Relaxed structures from a DFT study of cyclo[CCHCHCHCH] adsorbed on Si-terminated CoSi2(111) precovered with 16.1 Si per nm²

They can include metastable forms and reference structures, such as a clean host or a free molecule. Learned potentials proposed many of the starting structures, and made any amorphous part.

A slab (C5Co36H4Si90), relaxed in rev-vdW-DF2 with the first 54 atoms held:
135
Lattice="11.3475 0 0 -5.6737 9.8272 0 0 0 30" pbc="T T F"
Si 0 2.184 6
Si 3.783 2.184 6
Si 7.565 2.184 6
Si -1.891 5.46 6
Si 1.891 5.46 6
Si 5.674 5.46 6
Si -3.782 8.735 6
Si 0 8.735 6
Si 3.783 8.735 6
Co 1.891 1.092 6.772
Co 5.674 1.092 6.772
Co 9.456 1.092 6.772
Co 0 4.368 6.772
Co 3.783 4.368 6.772
Co 7.565 4.368 6.772
Co -1.891 7.643 6.772
Co 1.891 7.643 6.772
Co 5.674 7.643 6.772
Si 0 0 7.544
Si 3.783 0 7.544
Si 7.565 0 7.544
Si -1.891 3.276 7.544
Si 1.891 3.276 7.544
Si 5.674 3.276 7.544
Si -3.783 6.552 7.544
Si 0 6.552 7.544
Si 3.783 6.552 7.544
Si 1.891 1.092 9.088
Si 5.674 1.092 9.088
Si 9.456 1.092 9.088
Si 0 4.368 9.088
Si 3.783 4.368 9.088
Si 7.565 4.368 9.088
Si -1.891 7.643 9.088
Si 1.891 7.643 9.088
Si 5.674 7.643 9.088
Co 0 0 9.861
Co 3.783 0 9.861
Co 7.565 0 9.861
Co -1.891 3.276 9.861
Co 1.891 3.276 9.861
Co 5.674 3.276 9.861
Co -3.783 6.552 9.861
Co 0 6.552 9.861
Co 3.783 6.552 9.861
Si 0 2.184 10.633
Si 3.783 2.184 10.633
Si 7.565 2.184 10.633
Si -1.891 5.46 10.633
Si 1.891 5.46 10.633
Si 5.674 5.46 10.633
Si -3.782 8.735 10.633
Si 0 8.735 10.633
Si 3.783 8.735 10.633
Si -1.867 3.268 12.181
Si 1.925 3.265 12.179
Si 5.694 3.278 12.184
Si -3.754 6.535 12.184
Si 0.025 6.534 12.182
Si 3.815 6.523 12.186
Si -5.645 9.806 12.184
Si -1.87 9.81 12.182
Si 1.917 9.811 12.181
Co 0.032 2.176 12.923
Co 3.807 2.174 12.945
Co 7.576 2.185 12.937
Co 0.022 8.721 12.946
Co 3.812 8.703 12.938
Co -1.871 5.444 12.958
Co 1.915 5.441 12.95
Co 5.709 5.459 12.987
Co -3.765 8.716 12.955
Si 9.47 1.078 13.643
Si 1.919 1.081 13.697
Si 5.685 1.08 13.703
Si 0.023 4.363 13.712
Si 3.807 4.36 13.719
Si 7.582 4.363 13.749
Si -1.871 7.634 13.71
Si 1.906 7.625 13.704
Si 5.695 7.634 13.757
Si 0.041 2.191 15.192
Si 3.799 2.187 15.243
Si 7.535 2.176 15.219
Si -1.873 5.475 15.249
Si -3.749 8.714 15.247
Si 0.006 8.719 15.243
Si 3.779 8.685 15.223
Si 1.911 5.441 15.252
Si 5.714 5.473 15.299
Co 9.449 1.07 15.945
Co 1.902 1.092 16.051
Co 5.671 1.086 16.055
Co 0.013 4.347 16.089
Co 3.816 4.371 16.056
Co 7.607 4.352 16.148
Co -1.879 7.636 16.068
Co 1.9 7.619 16.052
Co 5.694 7.674 16.172
Si -0.004 0.037 16.563
Si -1.865 3.231 16.551
Si 1.881 9.804 16.721
Si 1.927 3.275 16.789
Si 5.692 3.264 16.808
Si 0.008 6.54 16.785
Si 3.792 6.55 16.812
Si -3.76 6.551 16.841
Si -1.887 9.82 16.779
Si 9.399 1.047 18.19
Si 1.907 1.097 18.364
Si 5.658 1.07 18.375
Si 0.059 4.342 18.419
Si 3.831 4.371 18.38
Si -1.874 7.627 18.392
Si 1.886 7.609 18.376
Si 7.611 4.319 18.512
Si 5.664 7.681 18.538
Si -1.779 3.135 19.344
Si -0.08 0.157 19.369
Si 5.668 3.235 19.45
Si 1.974 3.267 19.415
Si 0.009 6.533 19.44
Si -1.894 9.807 19.431
Si 1.885 9.798 19.363
Si -3.756 6.545 19.454
Si 3.758 6.526 19.456
C -0.358 1.192 20.919
C 9.877 2.225 21.064
H 8.886 1.753 21.224
C 0.559 1.462 21.907
H 1.496 0.922 22.058
C -1.052 3.059 22.216
H -1.64 3.889 22.607
C 0.136 2.598 22.698
H 0.693 3.014 23.535

A slab (C5Co36H4Si90), relaxed in rev-vdW-DF2 with the first 54 atoms held:
135
Lattice="11.3475 0 0 -5.6737 9.8272 0 0 0 30" pbc="T T F"
Si 0 2.184 6
Si 3.783 2.184 6
Si 7.565 2.184 6
Si -1.891 5.46 6
Si 1.891 5.46 6
Si 5.674 5.46 6
Si -3.782 8.735 6
Si 0 8.735 6
Si 3.783 8.735 6
Co 1.891 1.092 6.772
Co 5.674 1.092 6.772
Co 9.456 1.092 6.772
Co 0 4.368 6.772
Co 3.783 4.368 6.772
Co 7.565 4.368 6.772
Co -1.891 7.643 6.772
Co 1.891 7.643 6.772
Co 5.674 7.643 6.772
Si 0 0 7.544
Si 3.783 0 7.544
Si 7.565 0 7.544
Si -1.891 3.276 7.544
Si 1.891 3.276 7.544
Si 5.674 3.276 7.544
Si -3.783 6.552 7.544
Si 0 6.552 7.544
Si 3.783 6.552 7.544
Si 1.891 1.092 9.088
Si 5.674 1.092 9.088
Si 9.456 1.092 9.088
Si 0 4.368 9.088
Si 3.783 4.368 9.088
Si 7.565 4.368 9.088
Si -1.891 7.643 9.088
Si 1.891 7.643 9.088
Si 5.674 7.643 9.088
Co 0 0 9.861
Co 3.783 0 9.861
Co 7.565 0 9.861
Co -1.891 3.276 9.861
Co 1.891 3.276 9.861
Co 5.674 3.276 9.861
Co -3.783 6.552 9.861
Co 0 6.552 9.861
Co 3.783 6.552 9.861
Si 0 2.184 10.633
Si 3.783 2.184 10.633
Si 7.565 2.184 10.633
Si -1.891 5.46 10.633
Si 1.891 5.46 10.633
Si 5.674 5.46 10.633
Si -3.782 8.735 10.633
Si 0 8.735 10.633
Si 3.783 8.735 10.633
Si -1.864 3.259 12.184
Si 1.92 3.26 12.181
Si 5.698 3.253 12.182
Si -3.749 6.544 12.182
Si 3.803 6.54 12.177
Si 0.035 6.554 12.185
Si -5.646 9.809 12.182
Si -1.866 9.811 12.185
Si 1.911 9.796 12.185
Co 7.583 2.149 12.939
Co 0.026 2.168 12.946
Co -1.852 5.46 12.938
Co 1.915 5.45 12.944
Co 5.693 5.451 12.923
Co 3.811 2.166 12.953
Co -3.755 8.719 12.957
Co 0.009 8.733 12.987
Co 3.806 8.716 12.951
Si 7.591 4.352 13.645
Si 1.911 1.081 13.709
Si 9.482 1.073 13.703
Si 0.029 4.354 13.702
Si 3.793 4.358 13.696
Si 1.904 7.636 13.719
Si 5.689 7.638 13.71
Si 5.689 1.081 13.758
Si -1.872 7.636 13.752
Si 7.601 2.134 15.225
Si 0.027 2.167 15.243
Si 3.782 2.16 15.245
Si -1.829 5.452 15.222
Si 1.908 5.463 15.241
Si 5.668 5.464 15.191
Si -3.764 8.75 15.249
Si -0.009 8.748 15.3
Si 3.795 8.715 15.252
Co 7.601 4.345 15.949
Co 3.802 4.366 16.046
Co 1.911 1.082 16.069
Co 9.479 1.066 16.052
Co 0.033 4.361 16.053
Co 1.888 7.646 16.057
Co 5.693 7.623 16.082
Co 5.684 1.121 16.173
Co -1.903 7.626 16.154
Si 5.703 3.311 16.565
Si 7.565 6.506 16.555
Si -1.854 3.253 16.72
Si 1.915 3.267 16.776
Si 0.01 6.537 16.809
Si 3.777 6.548 16.783
Si -5.653 9.815 16.783
Si -1.886 9.825 16.842
Si 1.908 9.825 16.814
Si 7.655 4.323 18.193
Si 1.907 1.074 18.393
Si 9.493 1.055 18.375
Si 0.048 4.346 18.374
Si 3.802 4.367 18.361
Si 1.879 7.645 18.38
Si 5.657 7.615 18.411
Si 5.714 1.128 18.54
Si -1.894 7.601 18.516
Si 7.498 6.412 19.345
Si -1.85 3.245 19.362
Si 1.927 3.253 19.429
Si 5.787 3.431 19.37
Si 3.741 6.541 19.404
Si -5.648 9.806 19.437
Si 0.044 6.51 19.453
Si -1.885 9.824 19.462
Si 1.949 9.799 19.455
C 6.062 4.471 20.918
C 7.174 5.504 21.063
H 8.163 5.03 21.23
C 5.144 4.74 21.905
H 4.208 4.201 22.057
C 6.753 6.34 22.212
H -4.008 7.171 22.604
C 5.565 5.878 22.693
H 5.006 6.296 23.53

A slab (C5Co36H4Si90), relaxed in rev-vdW-DF2 with the first 54 atoms held:
135
Lattice="11.3475 0 0 -5.6737 9.8272 0 0 0 30" pbc="T T F"
Si 0 2.184 6
Si 3.783 2.184 6
Si 7.565 2.184 6
Si -1.891 5.46 6
Si 1.891 5.46 6
Si 5.674 5.46 6
Si -3.782 8.735 6
Si 0 8.735 6
Si 3.783 8.735 6
Co 1.891 1.092 6.772
Co 5.674 1.092 6.772
Co 9.456 1.092 6.772
Co 0 4.368 6.772
Co 3.783 4.368 6.772
Co 7.565 4.368 6.772
Co -1.891 7.643 6.772
Co 1.891 7.643 6.772
Co 5.674 7.643 6.772
Si 0 0 7.544
Si 3.783 0 7.544
Si 7.565 0 7.544
Si -1.891 3.276 7.544
Si 1.891 3.276 7.544
Si 5.674 3.276 7.544
Si -3.783 6.552 7.544
Si 0 6.552 7.544
Si 3.783 6.552 7.544
Si 1.891 1.092 9.088
Si 5.674 1.092 9.088
Si 9.456 1.092 9.088
Si 0 4.368 9.088
Si 3.783 4.368 9.088
Si 7.565 4.368 9.088
Si -1.891 7.643 9.088
Si 1.891 7.643 9.088
Si 5.674 7.643 9.088
Co 0 0 9.861
Co 3.783 0 9.861
Co 7.565 0 9.861
Co -1.891 3.276 9.861
Co 1.891 3.276 9.861
Co 5.674 3.276 9.861
Co -3.783 6.552 9.861
Co 0 6.552 9.861
Co 3.783 6.552 9.861
Si 0 2.184 10.633
Si 3.783 2.184 10.633
Si 7.565 2.184 10.633
Si -1.891 5.46 10.633
Si 1.891 5.46 10.633
Si 5.674 5.46 10.633
Si -3.782 8.735 10.633
Si 0 8.735 10.633
Si 3.783 8.735 10.633
Si -1.868 3.25 12.183
Si 1.919 3.259 12.182
Si 5.703 3.259 12.182
Si -3.762 6.54 12.178
Si 0.032 6.542 12.181
Si 3.821 6.55 12.185
Si -5.656 9.795 12.185
Si -1.864 9.81 12.182
Si 1.918 9.812 12.186
Co 0.019 2.148 12.938
Co 3.807 2.168 12.947
Co -1.875 5.447 12.922
Co 5.704 5.449 12.95
Co 1.932 5.461 12.935
Co -3.762 8.718 12.948
Co 7.592 2.167 12.957
Co 0.028 8.719 12.954
Co 3.792 8.729 12.986
Si 0.027 4.352 13.638
Si 1.917 1.073 13.705
Si 5.692 1.081 13.711
Si 3.813 4.355 13.699
Si 7.577 4.355 13.712
Si -1.877 7.638 13.702
Si 5.688 7.634 13.724
Si 9.471 1.079 13.754
Si 1.909 7.636 13.751
Si 0.034 2.134 15.222
Si 3.807 2.169 15.245
Si -1.898 5.458 15.191
Si 1.957 5.453 15.218
Si 5.7 5.458 15.249
Si -3.774 8.718 15.247
Si 0.018 8.75 15.246
Si 7.561 2.159 15.251
Si 3.774 8.739 15.299
Co 0.043 4.351 15.937
Co 3.822 4.364 16.045
Co 1.911 1.067 16.057
Co 5.69 1.08 16.071
Co 7.595 4.357 16.082
Co -1.875 7.622 16.06
Co 5.677 7.641 16.066
Co 9.465 1.111 16.157
Co 1.879 7.624 16.157
Si -0.003 6.51 16.547
Si -1.844 3.299 16.57
Si 1.929 3.261 16.719
Si 5.691 3.264 16.782
Si -3.781 6.55 16.791
Si 3.791 6.537 16.809
Si -5.659 9.824 16.813
Si -1.876 9.811 16.78
Si 1.893 9.823 16.84
Si 0.029 4.304 18.182
Si 1.896 1.062 18.382
Si 5.663 1.078 18.395
Si 3.783 4.35 18.369
Si 7.528 4.391 18.407
Si -1.921 7.614 18.377
Si 5.628 7.651 18.389
Si 9.458 1.112 18.521
Si 1.843 7.582 18.527
Si 1.871 3.265 19.355
Si 5.646 3.258 19.434
Si -1.879 3.393 19.364
Si -0.117 6.366 19.353
Si 7.499 6.578 19.418
Si -1.897 9.801 19.428
Si 3.788 6.508 19.456
Si -5.655 9.807 19.461
Si 1.859 9.811 19.459
C -1.153 4.142 20.927
C -0.781 5.613 21.064
H -1.67 6.253 21.242
C -0.448 3.461 21.891
H -0.462 2.379 22.031
C 0.173 5.642 22.207
H 0.607 6.558 22.605
C 0.353 4.379 22.678
H 0.997 4.088 23.506

A slab (C5Co36H4Si90), relaxed in rev-vdW-DF2 with the first 54 atoms held:
135
Lattice="11.3475 0 0 -5.6737 9.8272 0 0 0 30" pbc="T T F"
Si 0 2.184 6
Si 3.783 2.184 6
Si 7.565 2.184 6
Si -1.891 5.46 6
Si 1.891 5.46 6
Si 5.674 5.46 6
Si -3.782 8.735 6
Si 0 8.735 6
Si 3.783 8.735 6
Co 1.891 1.092 6.772
Co 5.674 1.092 6.772
Co 9.456 1.092 6.772
Co 0 4.368 6.772
Co 3.783 4.368 6.772
Co 7.565 4.368 6.772
Co -1.891 7.643 6.772
Co 1.891 7.643 6.772
Co 5.674 7.643 6.772
Si 0 0 7.544
Si 3.783 0 7.544
Si 7.565 0 7.544
Si -1.891 3.276 7.544
Si 1.891 3.276 7.544
Si 5.674 3.276 7.544
Si -3.783 6.552 7.544
Si 0 6.552 7.544
Si 3.783 6.552 7.544
Si 1.891 1.092 9.088
Si 5.674 1.092 9.088
Si 9.456 1.092 9.088
Si 0 4.368 9.088
Si 3.783 4.368 9.088
Si 7.565 4.368 9.088
Si -1.891 7.643 9.088
Si 1.891 7.643 9.088
Si 5.674 7.643 9.088
Co 0 0 9.861
Co 3.783 0 9.861
Co 7.565 0 9.861
Co -1.891 3.276 9.861
Co 1.891 3.276 9.861
Co 5.674 3.276 9.861
Co -3.783 6.552 9.861
Co 0 6.552 9.861
Co 3.783 6.552 9.861
Si 0 2.184 10.633
Si 3.783 2.184 10.633
Si 7.565 2.184 10.633
Si -1.891 5.46 10.633
Si 1.891 5.46 10.633
Si 5.674 5.46 10.633
Si -3.782 8.735 10.633
Si 0 8.735 10.633
Si 3.783 8.735 10.633
Si -1.859 3.261 12.183
Si 1.919 3.261 12.185
Si 5.692 3.259 12.182
Si -3.756 6.539 12.18
Si 0.043 6.539 12.186
Si 3.791 6.536 12.185
Si -5.649 9.816 12.183
Si -1.864 9.815 12.182
Si 1.919 9.802 12.179
Co 7.588 2.158 12.923
Co -1.847 5.452 12.933
Co 5.678 5.45 12.936
Co -3.76 8.723 12.947
Co 0.029 8.726 12.948
Co 3.803 8.721 12.95
Co 0.025 2.176 12.956
Co 3.806 2.175 12.959
Co 1.912 5.433 12.986
Si 7.584 4.363 13.635
Si 1.91 1.079 13.711
Si 5.689 1.076 13.714
Si 9.479 1.074 13.704
Si 0.022 4.355 13.749
Si -1.867 7.642 13.699
Si 1.91 7.628 13.724
Si 5.689 7.639 13.705
Si 3.796 4.355 13.751
Si 7.577 2.147 15.192
Si 0.037 2.164 15.248
Si -1.847 5.493 15.216
Si 5.665 5.487 15.22
Si -3.767 8.736 15.245
Si 0.027 8.732 15.25
Si 3.788 8.724 15.249
Si 3.778 2.162 15.251
Si 1.906 5.425 15.298
Co 7.588 4.389 15.932
Co -1.859 7.653 16.046
Co 1.905 1.085 16.07
Co 5.697 1.097 16.09
Co 9.461 1.09 16.065
Co 1.907 7.623 16.067
Co 5.677 7.647 16.058
Co -0.007 4.342 16.155
Co 3.818 4.34 16.151
Si 9.432 3.273 16.542
Si 5.732 3.283 16.568
Si -3.762 6.568 16.718
Si 1.903 3.255 16.838
Si 0.005 6.544 16.808
Si 3.801 6.541 16.812
Si -5.666 9.825 16.783
Si -1.879 9.824 16.784
Si 1.905 9.804 16.796
Si 7.543 4.394 18.177
Si 5.693 1.008 18.415
Si 9.428 1.043 18.381
Si 1.89 1.059 18.394
Si -1.891 7.623 18.369
Si 1.892 7.566 18.39
Si 5.666 7.633 18.382
Si -0.063 4.326 18.524
Si 3.826 4.324 18.515
Si 9.253 3.233 19.347
Si 1.88 3.227 19.45
Si 5.803 3.187 19.362
Si 7.564 6.506 19.352
Si 1.899 9.718 19.429
Si -1.906 9.778 19.438
Si 5.664 9.803 19.43
Si -0.022 6.544 19.456
Si 3.793 6.541 19.458
C 6.816 3.46 20.923
C 8.274 3.046 21.063
H 8.384 1.958 21.25
C 6.582 4.426 21.872
H 5.64 4.959 22.007
C 8.78 3.87 22.195
H -1.558 3.79 22.596
C 7.779 4.668 22.655
H 7.852 5.383 23.473
